Relaxed surfaces of Ba3O3Pb2 (Cmcm)

Miller indices refer to the conventional cell with roughly a = 122.8 Å, b = 5.6 Å, c = 5.5 Å. A slab's termination, or an adsorbate's site, needn't be the most stable one. Unless it was free, the lattice is the bulk crystal's, which may come from another functional.

A (100) slab (30 Ba, 30 O and 20 Pb atoms), relaxed in RPBE with the first 68 atoms held:
80
Lattice="5.6208 0 0 0 5.6267 0 0 0 77.1494" pbc="T T F"
Pb 1.405 1.632 12.037
Pb 4.216 3.995 12.037
Pb 4.216 1.171 14.192
Pb 1.405 4.456 14.192
Pb 1.405 1.6 16.344
Pb 4.216 4.027 16.344
Pb 4.216 1.214 18.477
Pb 1.405 4.413 18.477
Pb 1.405 1.643 20.629
Pb 4.216 3.984 20.629
Pb 4.216 1.182 22.784
Pb 1.405 4.445 22.784
Pb 1.405 1.7 24.889
Pb 4.216 3.927 24.889
Pb 4.216 1.137 26.921
Pb 1.405 4.49 26.921
Ba 1.405 1.432 29.682
Ba 4.216 4.195 29.682
O 4.216 1.424 29.825
O 1.405 4.202 29.825
O 1.405 1.406 32.426
O 4.216 4.221 32.426
Ba 4.216 1.402 32.483
Ba 1.405 4.225 32.483
Ba 1.405 1.408 35.334
Ba 4.216 4.219 35.334
O 4.216 1.407 35.362
O 1.405 4.22 35.362
O 1.405 1.407 38.136
O 4.216 4.22 38.136
Ba 4.216 1.406 38.15
Ba 1.405 4.22 38.15
Ba 1.405 1.407 40.984
O 4.216 1.407 40.992
O 1.405 4.22 40.992
Ba 4.216 4.22 40.984
O 1.405 1.407 43.806
Ba 4.216 1.407 43.809
Ba 1.405 4.22 43.809
O 4.216 4.22 43.806
Ba 1.405 1.407 46.638
O 4.216 1.407 46.64
O 1.405 4.22 46.64
Ba 4.216 4.22 46.638
O 1.405 1.407 49.466
Ba 4.216 1.407 49.466
Ba 1.405 4.22 49.466
O 4.216 4.22 49.466
Ba 1.405 1.407 52.293
O 4.216 1.407 52.292
O 1.405 4.22 52.292
Ba 4.216 4.22 52.293
O 1.405 1.407 55.126
Ba 4.216 1.407 55.123
Ba 1.405 4.22 55.123
O 4.216 4.22 55.126
Ba 1.405 1.407 57.947
O 4.216 1.407 57.94
O 1.405 4.22 57.94
Ba 4.216 4.22 57.947
O 1.405 1.407 60.796
Ba 4.216 1.406 60.781
Ba 1.405 4.22 60.781
O 4.216 4.22 60.796
Ba 1.405 1.408 63.598
O 4.216 1.407 63.57
O 1.405 4.22 63.57
Ba 4.216 4.219 63.598
Pb 1.405 1.766 7.884
Pb 4.216 3.861 7.884
Pb 4.216 1.133 9.846
Pb 1.405 4.494 9.846
Ba 4.216 1.404 66.481
Ba 1.405 4.222 66.481
O 1.405 1.4 66.576
O 4.216 4.227 66.576
O 4.216 1.421 69.082
O 1.405 4.205 69.082
Ba 1.405 1.411 69.227
Ba 4.216 4.215 69.227

A (100) slab with H added as an adsorbate (30 Ba, 1 H, 30 O and 20 Pb atoms), relaxed in RPBE with the first 76 atoms held:
81
Lattice="5.6208 0 0 0 5.6267 0 0 0 77.1494" pbc="T T F"
Ba 1.405 1.411 6.673
Ba 4.216 4.215 6.673
O 4.216 1.421 6.817
O 1.405 4.205 6.817
O 1.405 1.4 9.324
O 4.216 4.227 9.324
Ba 4.216 1.404 9.418
Ba 1.405 4.222 9.418
Ba 1.405 1.408 12.301
O 4.216 1.407 12.329
O 1.405 4.22 12.329
Ba 4.216 4.219 12.301
O 1.405 1.407 15.104
Ba 4.216 1.406 15.118
Ba 1.405 4.22 15.118
O 4.216 4.22 15.104
Ba 1.405 1.407 17.952
O 4.216 1.407 17.959
O 1.405 4.22 17.959
Ba 4.216 4.22 17.952
O 1.405 1.407 20.773
Ba 4.216 1.407 20.777
Ba 1.405 4.22 20.777
O 4.216 4.22 20.773
Ba 1.405 1.407 23.606
O 4.216 1.407 23.607
O 1.405 4.22 23.607
Ba 4.216 4.22 23.606
O 1.405 1.407 26.434
Ba 4.216 1.407 26.434
Ba 1.405 4.22 26.434
O 4.216 4.22 26.434
Ba 1.405 1.407 29.261
O 4.216 1.407 29.26
O 1.405 4.22 29.26
Ba 4.216 4.22 29.261
O 1.405 1.407 32.094
Ba 4.216 1.407 32.09
Ba 1.405 4.22 32.09
O 4.216 4.22 32.094
Ba 1.405 1.407 34.915
O 4.216 1.407 34.908
O 1.405 4.22 34.908
Ba 4.216 4.22 34.915
Ba 4.216 1.406 37.749
Ba 1.405 4.22 37.749
O 1.405 1.407 37.763
O 4.216 4.22 37.763
O 4.216 1.407 40.538
O 1.405 4.22 40.538
Ba 1.405 1.408 40.566
Ba 4.216 4.219 40.566
Ba 4.216 1.402 43.416
Ba 1.405 4.225 43.416
O 1.405 1.406 43.474
O 4.216 4.221 43.474
O 4.216 1.424 46.075
O 1.405 4.202 46.075
Ba 1.405 1.432 46.217
Ba 4.216 4.195 46.217
Pb 4.216 1.137 48.978
Pb 1.405 4.49 48.978
Pb 1.405 1.7 51.011
Pb 4.216 3.927 51.011
Pb 4.216 1.182 53.116
Pb 1.405 4.445 53.116
Pb 1.405 1.643 55.27
Pb 4.216 3.984 55.27
Pb 4.216 1.214 57.423
Pb 1.405 4.413 57.423
Pb 1.405 1.6 59.555
Pb 4.216 4.027 59.555
Pb 4.216 1.171 61.708
Pb 1.405 4.456 61.708
Pb 1.405 1.632 63.862
Pb 4.216 3.995 63.862
Pb 4.267 1.098 66.033
Pb 1.36 4.517 66.003
Pb 1.135 1.394 68.277
Pb 4.547 4.216 68.283
H 0.053 5.602 69.395

A (100) slab with H added as an adsorbate (30 Ba, 1 H, 30 O and 20 Pb atoms), relaxed in RPBE with the first 76 atoms held:
81
Lattice="5.6208 0 0 0 5.6267 0 0 0 77.1494" pbc="T T F"
Ba 1.405 1.411 6.673
Ba 4.216 4.215 6.673
O 4.216 1.421 6.817
O 1.405 4.205 6.817
O 1.405 1.4 9.324
O 4.216 4.227 9.324
Ba 4.216 1.404 9.418
Ba 1.405 4.222 9.418
Ba 1.405 1.408 12.301
O 4.216 1.407 12.329
O 1.405 4.22 12.329
Ba 4.216 4.219 12.301
O 1.405 1.407 15.104
Ba 4.216 1.406 15.118
Ba 1.405 4.22 15.118
O 4.216 4.22 15.104
Ba 1.405 1.407 17.952
O 4.216 1.407 17.959
O 1.405 4.22 17.959
Ba 4.216 4.22 17.952
O 1.405 1.407 20.773
Ba 4.216 1.407 20.777
Ba 1.405 4.22 20.777
O 4.216 4.22 20.773
Ba 1.405 1.407 23.606
O 4.216 1.407 23.607
O 1.405 4.22 23.607
Ba 4.216 4.22 23.606
O 1.405 1.407 26.434
Ba 4.216 1.407 26.434
Ba 1.405 4.22 26.434
O 4.216 4.22 26.434
Ba 1.405 1.407 29.261
O 4.216 1.407 29.26
O 1.405 4.22 29.26
Ba 4.216 4.22 29.261
O 1.405 1.407 32.094
Ba 4.216 1.407 32.09
Ba 1.405 4.22 32.09
O 4.216 4.22 32.094
Ba 1.405 1.407 34.915
O 4.216 1.407 34.908
O 1.405 4.22 34.908
Ba 4.216 4.22 34.915
Ba 4.216 1.406 37.749
Ba 1.405 4.22 37.749
O 1.405 1.407 37.763
O 4.216 4.22 37.763
O 4.216 1.407 40.538
O 1.405 4.22 40.538
Ba 1.405 1.408 40.566
Ba 4.216 4.219 40.566
Ba 4.216 1.402 43.416
Ba 1.405 4.225 43.416
O 1.405 1.406 43.474
O 4.216 4.221 43.474
O 4.216 1.424 46.075
O 1.405 4.202 46.075
Ba 1.405 1.432 46.217
Ba 4.216 4.195 46.217
Pb 4.216 1.137 48.978
Pb 1.405 4.49 48.978
Pb 1.405 1.7 51.011
Pb 4.216 3.927 51.011
Pb 4.216 1.182 53.116
Pb 1.405 4.445 53.116
Pb 1.405 1.643 55.27
Pb 4.216 3.984 55.27
Pb 4.216 1.214 57.423
Pb 1.405 4.413 57.423
Pb 1.405 1.6 59.555
Pb 4.216 4.027 59.555
Pb 4.216 1.171 61.708
Pb 1.405 4.456 61.708
Pb 1.405 1.632 63.862
Pb 4.216 3.995 63.862
Pb 4.216 1.059 66.094
Pb 1.405 4.536 66.115
Pb 4.216 3.871 68.029
Pb 1.405 1.726 68.081
H 4.216 4.296 69.859

A (100) slab (30 Ba, 30 O and 20 Pb atoms), relaxed in RPBE with the first 76 atoms held:
80
Lattice="5.6208 0 0 0 5.6267 0 0 0 77.1494" pbc="T T F"
Ba 1.405 1.411 6.673
Ba 4.216 4.215 6.673
O 4.216 1.421 6.817
O 1.405 4.205 6.817
O 1.405 1.4 9.324
O 4.216 4.227 9.324
Ba 4.216 1.404 9.418
Ba 1.405 4.222 9.418
Ba 1.405 1.408 12.301
O 4.216 1.407 12.329
O 1.405 4.22 12.329
Ba 4.216 4.219 12.301
O 1.405 1.407 15.104
Ba 4.216 1.406 15.118
Ba 1.405 4.22 15.118
O 4.216 4.22 15.104
Ba 1.405 1.407 17.952
O 4.216 1.407 17.959
O 1.405 4.22 17.959
Ba 4.216 4.22 17.952
O 1.405 1.407 20.773
Ba 4.216 1.407 20.777
Ba 1.405 4.22 20.777
O 4.216 4.22 20.773
Ba 1.405 1.407 23.606
O 4.216 1.407 23.607
O 1.405 4.22 23.607
Ba 4.216 4.22 23.606
O 1.405 1.407 26.434
Ba 4.216 1.407 26.434
Ba 1.405 4.22 26.434
O 4.216 4.22 26.434
Ba 1.405 1.407 29.261
O 4.216 1.407 29.26
O 1.405 4.22 29.26
Ba 4.216 4.22 29.261
O 1.405 1.407 32.094
Ba 4.216 1.407 32.09
Ba 1.405 4.22 32.09
O 4.216 4.22 32.094
Ba 1.405 1.407 34.915
O 4.216 1.407 34.908
O 1.405 4.22 34.908
Ba 4.216 4.22 34.915
Ba 4.216 1.406 37.749
Ba 1.405 4.22 37.749
O 1.405 1.407 37.763
O 4.216 4.22 37.763
O 4.216 1.407 40.538
O 1.405 4.22 40.538
Ba 1.405 1.408 40.566
Ba 4.216 4.219 40.566
Ba 4.216 1.402 43.416
Ba 1.405 4.225 43.416
O 1.405 1.406 43.474
O 4.216 4.221 43.474
O 4.216 1.424 46.075
O 1.405 4.202 46.075
Ba 1.405 1.432 46.217
Ba 4.216 4.195 46.217
Pb 4.216 1.137 48.978
Pb 1.405 4.49 48.978
Pb 1.405 1.7 51.011
Pb 4.216 3.927 51.011
Pb 4.216 1.182 53.116
Pb 1.405 4.445 53.116
Pb 1.405 1.643 55.27
Pb 4.216 3.984 55.27
Pb 4.216 1.214 57.423
Pb 1.405 4.413 57.423
Pb 1.405 1.6 59.555
Pb 4.216 4.027 59.555
Pb 4.216 1.171 61.708
Pb 1.405 4.456 61.708
Pb 1.405 1.632 63.862
Pb 4.216 3.995 63.862
Pb 4.209 1.17 66.078
Pb 1.413 4.457 66.079
Pb 1.39 1.762 68.089
Pb 4.232 3.866 68.088
